Relaxed structures: Cmce Ga(001) on I-42m V3S(110)

5 cells of Ga(001) on 3 of V3S(110), with [1-10] along [001]; the film is strained by +4.3% and +2.2% in the plane and −2.0% along its normal. The learned potential PET-MAD placed the film on the substrate, for up to three pairs of terminations. DFT then relaxed up to 6 Å on each side of the interface, with the rest of the substrate held and the rest of the film rigid, and the same atoms of each slab alone.

The interface (Ga60S24V72), relaxed in r2SCAN+rVV10:
156
Lattice="4.5212 0 0 -2.2606 19.9028 0 0 0 38.4" pbc="T T F"
V 0.967 6.63 7.014
V -1.294 13.265 7.014
V 0.967 19.899 7.014
S 0.061 1.863 7.147
S 2.325 4.764 7.143
S 2.321 8.497 7.147
S 0.064 11.399 7.143
S 0.061 15.132 7.147
S 2.325 18.033 7.143
V 2.299 2.426 7.315
V 0.041 4.202 7.32
V 0.038 9.06 7.315
V 2.302 10.836 7.32
V 2.299 15.695 7.315
V 0.041 17.47 7.32
V 3.44 6.63 8.11
V 1.18 13.264 8.11
V -1.081 19.898 8.11
V 3.38 1.239 9.354
V 1.056 2.585 9.364
V 3.315 4.04 9.371
V 1.12 5.39 9.355
V 1.119 7.874 9.354
V 3.316 9.22 9.364
V 1.054 10.674 9.371
V -1.141 12.025 9.355
V -1.141 14.508 9.354
V 1.056 15.854 9.364
V -1.206 17.308 9.371
V 1.12 18.659 9.355
V 1.227 -0.001 10.584
V 3.487 6.633 10.584
V 1.227 13.268 10.584
S 0.015 1.897 11.303
S 2.277 4.738 11.308
S 2.276 8.531 11.303
S 0.016 11.373 11.308
S 0.015 15.166 11.303
S 2.277 18.007 11.308
V 2.261 2.373 11.711
V 0 4.261 11.711
V 0 9.007 11.711
V 2.261 10.896 11.711
V 2.261 15.641 11.711
V 0 17.53 11.711
V 3.428 0 11.994
V 1.167 6.634 11.994
V -1.093 13.268 11.994
V 1.167 0 13.316
V 3.428 6.634 13.316
V 1.167 13.268 13.316
V 0 2.354 13.63
V 2.267 4.251 13.611
V 2.256 8.988 13.617
V -0.003 10.89 13.609
V -0.007 15.628 13.61
V 2.27 17.529 13.609
S 0.007 4.723 14.048
S 2.256 11.348 14.034
S 0.014 17.992 14.048
S 2.264 1.912 14.1
S 0.002 8.55 14.083
S 2.254 15.183 14.059
V 1.177 6.628 14.788
V -1.097 13.251 14.769
V 1.197 19.89 14.787
V 3.302 5.402 15.943
V -1.127 10.577 15.903
V 1.039 12.027 15.931
V 1.138 17.21 15.927
V 1.095 1.177 16.017
V 3.378 2.59 16.039
V 1.113 3.971 15.958
V 3.331 7.826 15.985
V 1.129 9.244 16.007
V 1.052 14.443 15.95
V -1.135 15.858 15.96
V -1.185 18.664 15.955
V 1.129 6.557 17.297
V -1.134 13.198 17.263
V 1.232 19.819 17.311
S 2.21 11.204 17.77
S 0.015 17.908 17.828
S -0.129 4.598 17.859
S 0.028 8.531 17.936
S 2.238 15.156 17.86
S 2.327 1.769 18.043
V 0.093 2.359 18.316
V 2.162 4.114 18.255
V -0.001 15.599 18.322
V 2.307 17.41 18.325
V 2.309 8.955 18.373
V -0.007 10.865 18.387
V 3.336 6.579 18.495
V 1.07 13.186 18.529
V -1.276 19.767 18.605
Ga -1.204 13.131 19.918
Ga 1.225 6.14 19.965
Ga -0.445 17.189 20.456
Ga 4.263 1.273 20.609
Ga 3.358 10.083 20.563
Ga 0.789 14.759 20.646
Ga 1.657 18.675 20.579
Ga 1.312 3.447 20.663
Ga 1.043 11.435 20.699
Ga 3.401 7.325 20.885
Ga 2.223 1.325 22.171
Ga 0.052 5.161 22.279
Ga -0.123 13.117 22.502
Ga 2.415 17.066 22.516
Ga 2.235 9.05 22.573
Ga 2.487 3.9 22.991
Ga 2.285 11.842 22.959
Ga 0.276 15.819 22.988
Ga -1.991 19.764 22.974
Ga 0.163 7.771 23.061
Ga 3.631 1.886 24.453
Ga 1.404 5.844 24.512
Ga -0.879 9.888 24.577
Ga 1.354 13.861 24.584
Ga -0.867 17.876 24.611
Ga 1.183 3.162 25.229
Ga 3.443 7.143 25.229
Ga 1.183 11.123 25.229
Ga -1.078 15.104 25.229
Ga 1.183 19.084 25.229
Ga 2.311 1.176 26.708
Ga 0.05 5.157 26.708
Ga 2.311 9.137 26.708
Ga 0.05 13.118 26.708
Ga 2.311 17.098 26.708
Ga 2.506 3.891 27.366
Ga 0.245 7.872 27.366
Ga 2.506 11.852 27.366
Ga 0.245 15.833 27.366
Ga -2.015 19.814 27.366
Ga 3.469 1.896 28.994
Ga 1.208 5.877 28.994
Ga -1.052 9.857 28.994
Ga 1.208 13.838 28.994
Ga -1.052 17.819 28.994
Ga 1.046 3.222 29.488
Ga 3.306 7.202 29.488
Ga 1.046 11.183 29.488
Ga -1.215 15.163 29.488
Ga 1.046 19.144 29.488
Ga 2.95 3.401 31.428
Ga 0.689 7.381 31.428
Ga 2.95 11.362 31.428
Ga 0.689 15.342 31.428
Ga -1.571 19.323 31.428
Ga 2.818 0.88 31.483
Ga 0.557 4.861 31.483
Ga 2.818 8.841 31.483
Ga 0.557 12.822 31.483
Ga -1.704 16.802 31.483

The strained slab of Cmce Ga(001) alone (Ga60), relaxed in r2SCAN+rVV10:
60
Lattice="4.5212 0 0 -2.2606 19.9028 0 0 0 25.6" pbc="T T F"
Ga 4.013 1.49 7.343
Ga 1.632 2.922 7.331
Ga 1.754 5.471 7.34
Ga -0.625 6.9 7.33
Ga -0.507 9.45 7.343
Ga 1.633 10.882 7.33
Ga 1.754 13.431 7.342
Ga -0.628 14.863 7.33
Ga -0.507 17.413 7.341
Ga 1.634 18.843 7.33
Ga 2.103 1.187 9.275
Ga -0.155 5.165 9.275
Ga 2.104 9.148 9.275
Ga -0.157 13.129 9.275
Ga 2.104 17.109 9.275
Ga 2.294 3.841 9.799
Ga 0.033 7.82 9.798
Ga 2.293 11.802 9.798
Ga 0.033 15.782 9.798
Ga -2.228 19.762 9.798
Ga 3.617 1.903 11.367
Ga 1.356 5.884 11.368
Ga -0.904 9.864 11.367
Ga 1.356 13.845 11.367
Ga -0.904 17.825 11.367
Ga 1.149 3.166 12.061
Ga 3.41 7.146 12.061
Ga 1.149 11.127 12.061
Ga -1.111 15.107 12.061
Ga 1.15 19.088 12.061
Ga 2.277 1.18 13.54
Ga 0.017 5.16 13.54
Ga 2.278 9.141 13.54
Ga 0.017 13.121 13.54
Ga 2.277 17.102 13.54
Ga 2.473 3.895 14.198
Ga 0.212 7.876 14.198
Ga 2.473 11.856 14.198
Ga 0.212 15.837 14.198
Ga -2.049 19.817 14.198
Ga 3.436 1.9 15.827
Ga 1.175 5.88 15.827
Ga -1.085 9.861 15.827
Ga 1.175 13.842 15.827
Ga -1.085 17.822 15.827
Ga 1.012 3.225 16.32
Ga 3.273 7.206 16.32
Ga 1.012 11.186 16.32
Ga -1.248 15.167 16.32
Ga 1.012 19.148 16.32
Ga 2.784 0.884 18.315
Ga 2.917 3.404 18.261
Ga 0.524 4.864 18.315
Ga 0.656 7.385 18.261
Ga 2.784 8.845 18.315
Ga 2.917 11.365 18.261
Ga 0.524 12.825 18.315
Ga 0.656 15.346 18.261
Ga -1.737 16.806 18.315
Ga -1.605 19.326 18.261
